Relaxed structures from a DFT study of Re on Al's site at the 1/2⟨110⟩ edge dislocation in Al (Fm-3m)

They can include metastable forms and reference structures, such as a clean host or a free molecule. Learned potentials proposed many of the starting structures, and made any amorphous part.

The defect in the dipole's cell (Al743Re), relaxed in PBEsol with the first 504 atoms held:
744
Lattice="44.2214 0 0 0.0733 27.8419 2.4589 0 0 9.8355" pbc="T T T"
Al 5.705 1.381 0.748
Al 17.616 1.38 0.744
Al 8.663 1.494 0.717
Al 11.652 1.538 0.703
Al 14.649 1.497 0.713
Al 26.454 0.918 0.82
Al 23.516 1.069 0.798
Al 44.054 1.094 0.795
Al 2.763 1.239 0.775
Al 20.571 1.227 0.774
Al 29.549 7.71 0.784
Al 32.38 7.662 0.786
Al 35.214 7.672 0.785
Al 38.047 7.735 0.78
Al 26.724 7.805 0.781
Al 40.875 7.838 0.775
Al 23.913 7.932 0.781
Al 43.688 7.966 0.775
Al 2.254 8.104 0.787
Al 21.132 8.079 0.795
Al 18.395 8.247 0.841
Al 4.997 8.258 0.827
Al 7.69 8.405 0.917
Al 15.707 8.394 0.939
Al 10.361 8.413 1.019
Al 13.035 8.398 1.031
Al 7.086 3.719 1.524
Al 16.238 3.718 1.517
Al 10.112 3.793 1.476
Al 13.195 3.79 1.47
Al 33.798 3.027 1.644
Al 27.994 3.139 1.628
Al 30.898 3.052 1.641
Al 36.697 3.073 1.636
Al 39.597 3.172 1.621
Al 25.085 3.265 1.61
Al 42.499 3.298 1.605
Al 1.188 3.435 1.587
Al 22.164 3.411 1.589
Al 4.118 3.578 1.564
Al 19.221 3.568 1.561
Al 28.193 10.083 1.593
Al 25.406 10.202 1.598
Al 42.198 10.234 1.595
Al 0.751 10.38 1.605
Al 22.637 10.352 1.61
Al 3.505 10.539 1.625
Al 19.889 10.521 1.634
Al 22.864 17.443 1.628
Al 3.306 17.599 1.646
Al 20.097 17.596 1.641
Al 6.101 17.719 1.649
Al 17.312 17.719 1.646
Al 8.904 17.8 1.65
Al 11.71 17.828 1.65
Al 14.514 17.8 1.649
Al 6.241 10.697 1.658
Al 17.155 10.689 1.668
Al 8.977 10.79 1.696
Al 11.7 10.8 1.716
Al 14.421 10.78 1.704
Al 11.655 6.036 2.095
Al 8.524 6.027 2.199
Al 14.783 6.018 2.173
Al 5.454 5.922 2.335
Al 17.883 5.912 2.322
Al 32.364 5.342 2.441
Al 29.497 5.393 2.436
Al 35.23 5.352 2.439
Al 38.097 5.42 2.431
Al 26.625 5.492 2.425
Al 40.967 5.527 2.42
Al 23.745 5.62 2.411
Al 43.842 5.652 2.407
Al 2.512 5.784 2.388
Al 20.845 5.761 2.386
Al 24.095 12.63 2.425
Al 2.047 12.819 2.445
Al 21.346 12.799 2.448
Al 1.468 26.739 2.443
Al 22.008 26.727 2.445
Al 4.394 26.88 2.424
Al 19.069 26.879 2.423
Al 7.321 27.003 2.404
Al 16.133 27.007 2.401
Al 4.802 12.976 2.467
Al 18.598 12.964 2.473
Al 7.563 13.094 2.491
Al 10.326 13.146 2.512
Al 13.083 13.143 2.515
Al 15.841 13.085 2.497
Al 21.592 19.866 2.459
Al 4.633 19.992 2.464
Al 18.784 19.995 2.46
Al 7.463 20.091 2.46
Al 10.297 20.148 2.455
Al 13.13 20.15 2.454
Al 15.961 20.096 2.456
Al 24.955 26.569 2.469
Al 22.045 1.147 3.245
Al 1.297 1.166 3.244
Al 4.233 1.311 3.221
Al 19.095 1.305 3.219
Al 7.181 1.444 3.191
Al 16.135 1.446 3.186
Al 10.153 1.526 3.166
Al 13.155 1.528 3.164
Al 30.964 7.679 3.245
Al 33.797 7.66 3.245
Al 36.631 7.697 3.241
Al 28.135 7.753 3.241
Al 39.463 7.782 3.236
Al 25.316 7.866 3.239
Al 42.284 7.9 3.233
Al 0.865 8.034 3.237
Al 22.517 8.003 3.244
Al 27.922 0.852 3.29
Al 24.986 0.992 3.268
Al 42.591 1.023 3.263
Al 3.632 8.179 3.261
Al 19.757 8.16 3.271
Al 6.349 8.34 3.325
Al 17.047 8.333 3.343
Al 22.78 15.08 3.26
Al 20.027 15.244 3.281
Al 3.373 15.255 3.282
Al 6.145 15.385 3.292
Al 17.263 15.379 3.293
Al 8.927 15.467 3.3
Al 11.709 15.494 3.305
Al 14.488 15.464 3.302
Al 23.22 22.108 3.301
Al 3.112 22.243 3.283
Al 20.329 22.245 3.282
Al 5.983 22.359 3.272
Al 8.851 22.444 3.263
Al 14.583 22.448 3.261
Al 17.453 22.364 3.269
Al 11.717 22.477 3.258
Al 9.027 8.428 3.433
Al 11.697 8.394 3.499
Al 14.37 8.41 3.452
Al 11.652 3.796 3.923
Al 2.65 3.506 4.036
Al 20.697 3.488 4.035
Al 17.735 3.647 4
Al 5.596 3.651 4.005
Al 8.59 3.769 3.958
Al 14.726 3.768 3.95
Al 32.348 3.03 4.102
Al 35.247 3.042 4.1
Al 29.447 3.089 4.094
Al 38.147 3.118 4.088
Al 26.541 3.199 4.078
Al 41.047 3.233 4.072
Al 23.627 3.337 4.059
Al 43.952 3.366 4.055
Al 26.798 10.138 4.054
Al 24.019 10.274 4.062
Al 43.587 10.305 4.057
Al 21.261 10.434 4.079
Al 2.13 10.458 4.072
Al 4.874 10.62 4.099
Al 18.521 10.609 4.109
Al 15.787 10.747 4.146
Al 7.609 10.757 4.136
Al 21.483 17.522 4.095
Al 4.702 17.663 4.107
Al 18.706 17.662 4.103
Al 7.502 17.765 4.108
Al 10.307 17.821 4.109
Al 13.113 17.821 4.108
Al 15.914 17.766 4.107
Al 24.828 24.307 4.126
Al 1.567 24.467 4.101
Al 21.895 24.46 4.102
Al 4.472 24.598 4.084
Al 18.979 24.6 4.082
Al 7.372 24.71 4.068
Al 16.072 24.715 4.065
Al 10.271 24.779 4.057
Al 13.17 24.782 4.056
Al 10.341 10.801 4.169
Al 13.059 10.794 4.173
Al 10.096 6.039 4.586
Al 13.213 6.032 4.57
Al 6.968 5.985 4.738
Al 16.353 5.978 4.715
Al 19.376 5.836 4.822
Al 3.973 5.853 4.828
Al 11.724 27.094 4.846
Al 33.797 5.339 4.899
Al 28.062 5.438 4.89
Al 30.931 5.361 4.898
Al 36.663 5.38 4.894
Al 39.532 5.47 4.885
Al 25.187 5.554 4.878
Al 42.403 5.588 4.873
Al 1.063 5.718 4.858
Al 22.299 5.689 4.859
Al 25.473 12.552 4.875
Al 0.669 12.738 4.894
Al 22.72 12.714 4.894
Al 3.424 12.899 4.914
Al 19.973 12.884 4.919
Al 6.181 13.042 4.938
Al 17.221 13.032 4.944
Al 22.986 19.793 4.912
Al 3.223 19.931 4.925
Al 20.191 19.933 4.919
Al 6.047 20.046 4.921
Al 17.374 20.05 4.917
Al 8.88 20.126 4.916
Al 14.546 20.129 4.914
Al 11.713 20.156 4.913
Al 23.481 26.648 4.915
Al 44.226 26.667 4.911
Al 2.931 26.811 4.892
Al 20.538 26.804 4.893
Al 5.857 26.946 4.872
Al 17.601 26.947 4.871
Al 8.787 27.05 4.854
Al 14.664 27.054 4.852
Al 8.945 13.128 4.961
Al 14.462 13.121 4.967
Al 11.705 13.151 4.976
Al 8.663 1.494 5.635
Al 11.652 1.538 5.621
Al 14.649 1.497 5.631
Al 26.454 0.919 5.738
Al 23.516 1.069 5.716
Al 44.054 1.094 5.713
Al 2.763 1.239 5.692
Al 20.571 1.227 5.692
Al 5.705 1.381 5.666
Al 17.616 1.38 5.662
Al 29.549 7.71 5.702
Al 32.38 7.662 5.704
Al 35.214 7.672 5.702
Al 38.047 7.735 5.698
Al 26.724 7.805 5.698
Al 40.875 7.838 5.693
Al 23.913 7.932 5.698
Al 43.688 7.966 5.693
Al 2.254 8.104 5.704
Al 21.132 8.079 5.712
Al 4.997 8.258 5.745
Al 24.154 14.994 5.707
Al 1.99 15.178 5.734
Al 21.405 15.164 5.73
Al 4.758 15.325 5.746
Al 18.647 15.317 5.747
Al 21.772 22.178 5.749
Al 4.548 22.304 5.736
Al 18.89 22.308 5.734
Al 7.418 22.407 5.726
Al 16.018 22.412 5.723
Al 10.284 22.468 5.719
Al 13.15 22.47 5.718
Al 18.395 8.247 5.759
Al 7.69 8.405 5.835
Al 7.536 15.433 5.756
Al 15.876 15.428 5.757
Al 10.318 15.488 5.762
Al 13.099 15.486 5.763
Al 10.361 8.413 5.937
Al 13.035 8.397 5.948
Al 15.707 8.394 5.856
Al 7.086 3.719 6.442
Al 16.238 3.718 6.435
Al 10.112 3.792 6.393
Al 13.195 3.789 6.388
Al 27.994 3.139 6.546
Al 39.597 3.172 6.539
Al 25.085 3.265 6.528
Al 42.499 3.298 6.522
Al 1.188 3.435 6.505
Al 22.164 3.411 6.507
Al 4.118 3.578 6.481
Al 19.221 3.568 6.479
Al 28.193 10.083 6.511
Al 25.406 10.202 6.516
Al 42.198 10.234 6.512
Al 0.751 10.38 6.522
Al 22.637 10.352 6.528
Al 3.505 10.539 6.543
Al 22.864 17.443 6.545
Al 20.435 24.532 6.55
Al 5.922 24.658 6.534
Al 17.525 24.662 6.532
Al 8.822 24.752 6.52
Al 11.72 24.79 6.514
Al 14.621 24.756 6.518
Al 33.798 3.027 6.561
Al 30.898 3.052 6.558
Al 36.697 3.073 6.554
Al 19.889 10.521 6.552
Al 6.241 10.697 6.576
Al 17.155 10.689 6.586
Al 8.977 10.79 6.614
Al 11.7 10.8 6.634
Al 14.421 10.78 6.622
Al 3.306 17.599 6.564
Al 20.097 17.596 6.559
Al 6.101 17.719 6.567
Al 17.312 17.719 6.564
Al 8.904 17.8 6.567
Al 11.71 17.828 6.567
Al 14.514 17.8 6.566
Al 23.359 24.385 6.572
Al 3.02 24.534 6.551
Al 11.655 6.036 7.013
Al 8.525 6.027 7.116
Al 14.782 6.018 7.09
Al 17.883 5.912 7.24
Al 38.097 5.42 7.349
Al 26.625 5.492 7.343
Al 40.967 5.527 7.338
Al 23.745 5.62 7.328
Al 43.842 5.652 7.325
Al 2.512 5.784 7.306
Al 20.845 5.761 7.304
Al 5.454 5.922 7.253
Al 24.095 12.63 7.343
Al 4.394 26.88 7.342
Al 19.069 26.879 7.341
Al 7.321 27.003 7.321
Al 16.133 27.007 7.319
Al 10.255 27.081 7.307
Al 13.195 27.084 7.307
Al 32.364 5.342 7.358
Al 29.497 5.393 7.354
Al 35.23 5.352 7.356
Al 2.047 12.819 7.362
Al 21.346 12.799 7.365
Al 4.802 12.976 7.385
Al 18.598 12.964 7.391
Al 7.563 13.094 7.408
Al 10.326 13.146 7.43
Al 13.083 13.143 7.433
Al 15.841 13.085 7.415
Al 21.592 19.866 7.376
Al 4.633 19.992 7.382
Al 18.784 19.995 7.377
Al 7.463 20.091 7.377
Al 10.297 20.148 7.373
Al 13.13 20.15 7.372
Al 15.961 20.096 7.374
Al 24.955 26.569 7.387
Al 1.468 26.739 7.361
Al 22.008 26.727 7.363
Al 4.233 1.311 8.139
Al 19.095 1.305 8.136
Al 7.181 1.444 8.108
Al 16.135 1.446 8.104
Al 10.153 1.526 8.083
Al 13.154 1.528 8.081
Al 27.922 0.852 8.207
Al 24.986 0.992 8.185
Al 42.591 1.023 8.18
Al 22.045 1.147 8.163
Al 1.297 1.166 8.161
Al 30.964 7.68 8.162
Al 33.797 7.66 8.162
Al 36.631 7.697 8.159
Al 28.135 7.753 8.158
Al 39.463 7.782 8.153
Al 25.316 7.866 8.156
Al 42.284 7.9 8.15
Al 0.865 8.034 8.155
Al 22.518 8.003 8.161
Al 3.632 8.179 8.178
Al 19.757 8.159 8.188
Al 6.349 8.34 8.242
Al 22.78 15.08 8.178
Al 20.027 15.244 8.198
Al 3.373 15.255 8.199
Al 6.145 15.385 8.21
Al 17.263 15.379 8.211
Al 8.927 15.467 8.218
Al 11.709 15.494 8.223
Al 14.488 15.464 8.22
Al 23.22 22.108 8.219
Al 3.112 22.243 8.201
Al 20.329 22.245 8.2
Al 5.983 22.359 8.19
Al 8.851 22.444 8.18
Al 14.583 22.448 8.178
Al 17.453 22.364 8.187
Al 11.717 22.477 8.176
Al 17.047 8.334 8.26
Al 9.026 8.428 8.35
Al 11.697 8.394 8.416
Al 14.37 8.41 8.369
Al 11.652 3.796 8.841
Al 17.735 3.647 8.917
Al 5.597 3.651 8.922
Al 8.59 3.769 8.875
Al 14.726 3.768 8.867
Al 32.348 3.03 9.02
Al 35.247 3.042 9.017
Al 29.447 3.089 9.011
Al 38.147 3.118 9.005
Al 26.541 3.199 8.996
Al 41.047 3.233 8.989
Al 23.627 3.337 8.976
Al 43.952 3.366 8.972
Al 2.649 3.506 8.953
Al 20.697 3.488 8.953
Al 26.798 10.138 8.971
Al 24.019 10.274 8.979
Al 43.587 10.305 8.975
Al 21.261 10.434 8.996
Al 2.13 10.458 8.99
Al 4.874 10.62 9.017
Al 18.522 10.609 9.026
Al 21.483 17.522 9.012
Al 4.702 17.663 9.024
Al 18.706 17.662 9.021
Al 7.502 17.765 9.025
Al 10.307 17.821 9.026
Al 13.113 17.821 9.025
Al 15.914 17.766 9.024
Al 24.828 24.307 9.044
Al 1.567 24.467 9.018
Al 21.895 24.46 9.019
Al 4.472 24.598 9.001
Al 18.979 24.6 8.999
Al 7.372 24.71 8.985
Al 16.072 24.715 8.983
Al 10.271 24.779 8.975
Al 13.17 24.782 8.974
Al 15.787 10.747 9.063
Al 7.609 10.757 9.053
Al 10.341 10.801 9.086
Al 13.059 10.794 9.09
Al 10.095 6.039 9.503
Al 13.213 6.032 9.488
Al 16.352 5.978 9.631
Al 19.376 5.836 9.739
Al 3.973 5.853 9.745
Al 6.968 5.985 9.654
Al 33.797 5.339 9.816
Al 28.062 5.438 9.807
Al 30.931 5.361 9.815
Al 36.663 5.38 9.811
Al 39.532 5.47 9.802
Al 25.187 5.554 9.795
Al 42.403 5.588 9.79
Al 1.063 5.718 9.775
Al 22.299 5.689 9.777
Al 25.473 12.552 9.792
Al 0.669 12.738 9.811
Al 22.72 12.714 9.812
Al 3.424 12.899 9.832
Al 19.973 12.884 9.837
Al 22.986 19.793 9.829
Al 3.223 19.932 9.842
Al 20.191 19.933 9.836
Al 6.047 20.046 9.838
Al 17.374 20.05 9.834
Al 8.88 20.126 9.833
Al 14.546 20.129 9.831
Al 11.713 20.156 9.83
Al 23.481 26.648 9.833
Al 44.226 26.667 9.828
Al 2.931 26.811 9.81
Al 20.538 26.804 9.81
Al 5.857 26.946 9.79
Al 17.601 26.948 9.788
Al 8.787 27.05 9.771
Al 11.724 27.094 9.764
Al 14.664 27.054 9.77
Al 6.181 13.042 9.855
Al 17.221 13.032 9.861
Al 8.945 13.128 9.878
Al 14.462 13.122 9.884
Al 11.705 13.151 9.893
Al 24.154 14.994 10.624
Al 21.405 15.164 10.648
Al 7.418 22.407 10.643
Al 16.018 22.412 10.64
Al 10.284 22.468 10.636
Al 13.15 22.47 10.635
Al 1.99 15.178 10.651
Al 4.758 15.325 10.664
Al 18.647 15.317 10.664
Al 7.536 15.433 10.673
Al 15.876 15.428 10.674
Al 10.318 15.488 10.68
Al 13.099 15.486 10.681
Al 21.772 22.178 10.667
Al 4.548 22.304 10.654
Al 18.89 22.308 10.651
Al 17.525 24.662 11.449
Al 8.822 24.751 11.437
Al 11.72 24.79 11.431
Al 14.621 24.756 11.435
Al 23.359 24.385 11.489
Al 3.02 24.534 11.468
Al 20.435 24.532 11.468
Al 5.922 24.658 11.452
Al 10.255 27.081 12.225
Al 13.195 27.084 12.224
Al 32.342 0.711 0.846
Al 35.268 0.733 0.838
Al 29.405 0.783 0.838
Al 38.199 0.827 0.823
Al 41.132 0.96 0.811
Al 30.995 10.009 1.593
Al 33.802 9.989 1.595
Al 36.601 10.027 1.596
Al 39.403 10.118 1.593
Al 31.077 17.029 1.561
Al 28.34 17.11 1.58
Al 33.78 17.053 1.557
Al 36.486 17.107 1.571
Al 39.213 17.179 1.613
Al 25.605 17.271 1.607
Al 41.97 17.315 1.627
Al 0.52 17.455 1.64
Re 35.072 19.274 2.305
Al 29.784 19.406 2.304
Al 32.467 19.436 2.251
Al 32.41 12.324 2.403
Al 29.626 12.371 2.403
Al 35.186 12.371 2.402
Al 37.961 12.407 2.412
Al 26.854 12.479 2.41
Al 40.741 12.516 2.416
Al 43.508 12.664 2.428
Al 27.095 19.544 2.398
Al 37.686 19.489 2.382
Al 40.446 19.603 2.433
Al 24.369 19.717 2.444
Al 43.227 19.732 2.46
Al 1.811 19.864 2.465
Al 33.909 26.228 2.522
Al 30.921 26.273 2.515
Al 36.871 26.318 2.5
Al 27.926 26.412 2.494
Al 39.836 26.467 2.477
Al 42.768 26.6 2.459
Al 31.023 14.67 3.203
Al 33.787 14.701 3.201
Al 36.546 14.749 3.215
Al 28.271 14.761 3.218
Al 39.32 14.794 3.235
Al 25.523 14.91 3.237
Al 30.875 0.735 3.304
Al 33.807 0.714 3.302
Al 36.734 0.776 3.287
Al 39.664 0.89 3.274
Al 42.07 14.948 3.253
Al 0.607 15.103 3.269
Al 38.653 21.867 3.343
Al 41.577 21.984 3.304
Al 0.244 22.111 3.291
Al 26.152 21.961 3.353
Al 35.582 21.636 3.474
Al 29.204 21.821 3.474
Al 32.262 21.798 3.647
Al 29.683 17.042 4.03
Al 32.383 16.986 4.017
Al 35.118 17.079 3.961
Al 29.593 10.037 4.052
Al 32.395 9.987 4.053
Al 35.202 9.999 4.051
Al 38.006 10.062 4.053
Al 40.802 10.173 4.052
Al 37.902 17.059 4.053
Al 26.965 17.185 4.053
Al 40.614 17.232 4.082
Al 24.234 17.36 4.078
Al 43.358 17.387 4.092
Al 1.911 17.53 4.103
Al 36.973 24.025 4.149
Al 39.954 24.197 4.13
Al 42.886 24.329 4.112
Al 33.976 23.931 4.197
Al 30.814 24.049 4.216
Al 27.81 24.146 4.163
Al 33.767 19.455 4.615
Al 36.412 19.34 4.739
Al 31.112 19.393 4.718
Al 28.44 19.461 4.811
Al 31.015 12.338 4.862
Al 33.797 12.316 4.856
Al 28.236 12.418 4.867
Al 36.576 12.36 4.859
Al 39.355 12.454 4.873
Al 42.127 12.587 4.882
Al 39.08 19.508 4.865
Al 25.736 19.634 4.888
Al 41.835 19.667 4.907
Al 0.406 19.798 4.924
Al 38.348 26.387 4.939
Al 26.435 26.49 4.941
Al 41.302 26.532 4.924
Al 32.416 26.247 4.984
Al 35.391 26.277 4.967
Al 29.4 26.355 4.977
Al 38.202 0.831 5.739
Al 41.131 0.958 5.725
Al 29.645 14.707 5.672
Al 32.406 14.653 5.66
Al 35.169 14.665 5.659
Al 37.936 14.738 5.688
Al 26.894 14.83 5.688
Al 40.696 14.869 5.707
Al 43.45 15.024 5.72
Al 1.679 22.176 5.747
Al 32.341 0.713 5.766
Al 35.271 0.735 5.757
Al 29.401 0.784 5.757
Al 40.104 21.911 5.773
Al 24.679 22.037 5.781
Al 43.02 22.046 5.754
Al 37.083 21.759 5.869
Al 27.669 21.886 5.861
Al 33.968 21.746 6.058
Al 30.768 21.782 6.062
Al 33.776 17.023 6.402
Al 36.502 17.044 6.437
Al 30.994 10.005 6.511
Al 33.8 9.989 6.511
Al 36.604 10.027 6.512
Al 39.406 10.112 6.511
Al 31.055 17.015 6.478
Al 28.333 17.107 6.501
Al 39.242 17.156 6.531
Al 25.603 17.272 6.526
Al 41.979 17.311 6.547
Al 0.524 17.456 6.556
Al 35.483 24.013 6.646
Al 38.471 24.12 6.58
Al 26.317 24.227 6.6
Al 41.427 24.264 6.571
Al 0.121 24.397 6.564
Al 32.4 23.978 6.674
Al 29.32 24.075 6.663
Al 32.439 19.412 7.135
Al 29.775 19.408 7.227
Al 35.094 19.361 7.206
Al 32.407 12.317 7.321
Al 35.188 12.335 7.319
Al 29.625 12.371 7.324
Al 37.967 12.397 7.33
Al 26.853 12.481 7.331
Al 40.74 12.519 7.337
Al 43.507 12.664 7.348
Al 37.758 19.439 7.322
Al 27.093 19.545 7.319
Al 40.467 19.595 7.357
Al 24.367 19.718 7.362
Al 43.235 19.73 7.376
Al 1.812 19.864 7.384
Al 30.911 26.281 7.447
Al 33.906 26.254 7.441
Al 36.88 26.339 7.411
Al 27.921 26.413 7.421
Al 39.833 26.463 7.384
Al 42.77 26.6 7.373
Al 33.789 14.649 8.11
Al 31.03 14.674 8.118
Al 36.557 14.689 8.131
Al 28.273 14.768 8.138
Al 30.869 0.739 8.22
Al 33.805 0.712 8.224
Al 36.736 0.778 8.21
Al 39.67 0.893 8.195
Al 39.312 14.811 8.156
Al 25.523 14.911 8.154
Al 42.067 14.955 8.174
Al 0.606 15.103 8.185
Al 38.659 21.871 8.248
Al 41.583 21.99 8.217
Al 0.245 22.112 8.21
Al 26.156 21.963 8.266
Al 29.215 21.814 8.42
Al 35.594 21.767 8.415
Al 32.501 21.715 8.593
Al 32.436 16.99 8.921
Al 35.146 16.979 8.858
Al 29.592 10.037 8.97
Al 32.398 9.994 8.972
Al 35.202 10 8.971
Al 38.004 10.069 8.972
Al 40.803 10.173 8.971
Al 29.713 17.056 8.95
Al 37.847 17.104 8.977
Al 26.976 17.187 8.974
Al 40.585 17.25 9.006
Al 24.237 17.358 8.994
Al 43.352 17.386 9.013
Al 1.91 17.529 9.021
Al 39.969 24.208 9.035
Al 42.892 24.334 9.027
Al 30.888 23.979 9.137
Al 33.977 23.989 9.127
Al 27.809 24.143 9.085
Al 37.009 24.083 9.066
Al 31.126 19.401 9.63
Al 33.786 19.288 9.677
Al 28.448 19.461 9.739
Al 31.017 12.343 9.781
Al 33.801 12.328 9.78
Al 28.24 12.423 9.784
Al 36.572 12.368 9.786
Al 39.353 12.461 9.793
Al 42.124 12.592 9.801
Al 36.377 19.415 9.788
Al 25.739 19.633 9.802
Al 39.072 19.553 9.801
Al 41.832 19.666 9.829
Al 0.405 19.797 9.841
Al 41.306 26.535 9.838
Al 32.412 26.247 9.906
Al 29.421 26.331 9.888
Al 35.399 26.285 9.893
Al 38.364 26.405 9.86
Al 26.436 26.489 9.86
Al 29.656 14.718 10.585
Al 32.41 14.658 10.578
Al 35.169 14.724 10.592
Al 37.931 14.747 10.606
Al 26.898 14.833 10.602
Al 40.687 14.883 10.621
Al 43.448 15.026 10.638
Al 40.139 21.94 10.689
Al 24.679 22.036 10.696
Al 43.025 22.049 10.673
Al 1.682 22.175 10.663
Al 37.187 21.829 10.756
Al 27.652 21.885 10.78
Al 34.137 21.618 10.986
Al 30.831 21.76 10.961
Al 38.5 24.146 11.516
Al 26.312 24.229 11.522
Al 41.432 24.272 11.493
Al 0.12 24.396 11.483
Al 32.464 23.93 11.588
Al 35.492 23.963 11.552
Al 29.323 24.063 11.557
